Relaxed structures: I-42m Ag2ZnSnS4(001) on F-43m GaP(100)

1 cell of Ag2ZnSnS4(001) on 2 of GaP(100), with [100] along [001]; the film is strained by −0.3% and −0.3% in the plane and +0.4% along its normal. The learned potential PET-MAD placed the film on the substrate, for up to three pairs of terminations. DFT then relaxed up to 6 Å on each side of the interface, with the rest of the substrate held and the rest of the film rigid, and the same atoms of each slab alone.

The interface (8 Ag, 14 Ga, 14 P, 16 S, 4 Sn and 4 Zn atoms), relaxed in r2SCAN+rVV10:
60
Lattice="3.8427 3.8427 0 -3.8427 3.8427 0 0 0 56" pbc="T T F"
Ga 1.922 1.923 7.497
P -1.916 3.591 7.628
P 1.925 4.096 7.627
Ga -3.838 3.842 9.074
Ga 0.003 3.841 9.075
P 0.007 1.92 10.459
P -0.002 5.763 10.458
Ga -1.92 1.922 11.806
Ga -1.917 5.763 11.814
P -1.921 3.843 13.167
P 1.921 3.843 13.167
Ga 0 0 14.526
Ga 0 3.843 14.526
P 0 1.921 15.884
P 0 5.764 15.884
Ga -1.921 1.921 17.243
Ga 1.921 1.921 17.243
P -1.921 3.843 18.602
P 1.921 3.843 18.602
Ga 0 0.001 19.95
Ga 0 3.844 19.97
P -0.003 1.906 21.316
P 0 5.781 21.318
Ga -1.922 1.923 22.683
Ga 1.92 1.923 22.675
P -1.945 3.849 24.034
P 1.942 3.839 24.035
Ga -0.002 3.843 25.188
Ag -0.001 7.683 25.48
S 0.054 2.059 26.911
S -0.064 5.622 26.91
Zn -1.927 5.755 28.324
Sn 1.917 5.757 28.34
S 1.95 3.77 29.732
S -1.952 3.898 29.734
Ag 0.001 3.822 31.39
Ag -0.001 7.669 31.391
S -0.053 1.898 33.039
S 0.046 5.748 33.036
Sn -1.924 5.74 34.441
Zn 1.917 5.74 34.441
S -1.916 3.769 35.844
S 1.918 3.869 35.845
Ag -0.001 3.827 37.489
Ag 0.001 7.665 37.489
S 0.046 1.906 39.135
S -0.053 5.74 39.138
Zn -1.926 5.74 40.539
Sn 1.919 5.74 40.539
S 1.927 3.769 41.942
S -1.925 3.869 41.944
Ag 0.001 3.822 43.587
Ag -0.001 7.669 43.588
S -0.051 1.925 45.236
S 0.08 5.722 45.234
Sn -1.906 5.74 46.624
Zn 1.933 5.739 46.69
S -2.246 3.8 48.081
S 2.281 3.838 48.08
Ag 0.018 3.812 48.506

The strained slab of I-42m Ag2ZnSnS4(001) alone (8 Ag, 16 S, 4 Sn and 4 Zn atoms), relaxed in r2SCAN+rVV10:
32
Lattice="3.8427 3.8427 0 -3.8427 3.8427 0 0 0 35.84" pbc="T T F"
Ag -0.009 7.66 6.904
S 0.016 2.239 7.33
S -0.022 5.397 7.329
Zn -1.925 5.734 8.72
Sn 1.918 5.736 8.784
S 1.947 3.75 10.174
S -1.943 3.881 10.175
Ag 0.003 3.802 11.821
Ag 0.001 7.649 11.822
S -0.051 1.878 13.47
S 0.048 5.729 13.467
Sn -1.922 5.72 14.871
Zn 1.919 5.72 14.871
S -1.914 3.749 16.274
S 1.92 3.849 16.276
Ag 0.001 3.807 17.92
Ag 0.003 7.645 17.919
S 0.048 1.886 19.565
S -0.051 5.72 19.568
Zn -1.924 5.72 20.969
Sn 1.921 5.72 20.97
S 1.929 3.749 22.372
S -1.922 3.849 22.374
Ag 0.003 3.802 24.017
Ag 0.001 7.649 24.018
S -0.049 1.905 25.666
S 0.082 5.702 25.664
Sn -1.904 5.72 27.055
Zn 1.936 5.719 27.12
S -2.244 3.78 28.511
S 2.284 3.818 28.51
Ag 0.02 3.792 28.936

The interface (8 Ag, 14 Ga, 14 P, 16 S, 4 Sn and 4 Zn atoms), relaxed in r2SCAN+rVV10:
60
Lattice="3.8427 3.8427 0 -3.8427 3.8427 0 0 0 56" pbc="T T F"
P -1.919 3.831 6.578
Ga -3.376 3.841 8.271
Ga -0.467 3.842 8.275
P 0.002 1.92 9.553
P 0 5.765 9.553
Ga 1.923 1.947 10.933
Ga 1.922 5.737 10.931
P -1.922 3.842 12.275
P 1.921 3.842 12.302
Ga 0 0 13.642
Ga 0 3.843 13.642
P 0 1.921 15
P 0 5.764 15
Ga -1.921 1.921 16.359
Ga 1.921 1.921 16.359
P -1.921 3.843 17.717
P 1.921 3.843 17.717
Ga 0 0 19.076
Ga 0 3.843 19.076
P 0.009 1.93 20.432
P -0.01 5.757 20.431
Ga -1.92 1.939 21.775
Ga -1.924 5.759 21.819
P 1.975 3.87 23.131
P -1.94 3.825 23.179
Ga 0.05 3.917 24.441
Ga -0.011 7.585 24.614
P 0.507 2.017 25.837
Ag -0.667 5.607 26.111
S -0.414 2.994 27.632
S -0.379 7.156 27.971
Zn -2.36 2.841 29.199
Sn 1.502 2.919 29.277
S -2.251 4.742 30.622
S 1.533 4.914 30.673
Ag -0.363 1.044 32.297
Ag -0.365 4.892 32.297
S -0.318 2.971 33.942
S -0.417 6.805 33.945
Sn -2.288 2.962 35.347
Zn 1.553 2.962 35.346
S 1.563 4.834 36.75
S -2.289 4.934 36.751
Ag -0.365 1.049 38.395
Ag -0.363 4.887 38.395
S -0.417 2.963 40.043
S -0.318 6.813 40.04
Zn -2.29 2.962 41.445
Sn 1.555 2.962 41.445
S -2.28 4.834 42.848
S 1.554 4.934 42.85
Ag -0.363 1.044 44.493
Ag -0.365 4.892 44.494
S -0.284 2.944 46.14
S -0.415 6.832 46.142
Sn -2.27 2.962 47.53
Zn 1.57 2.961 47.596
S -1.925 4.903 48.985
S 1.232 4.865 48.986
Ag -0.346 1.034 49.412
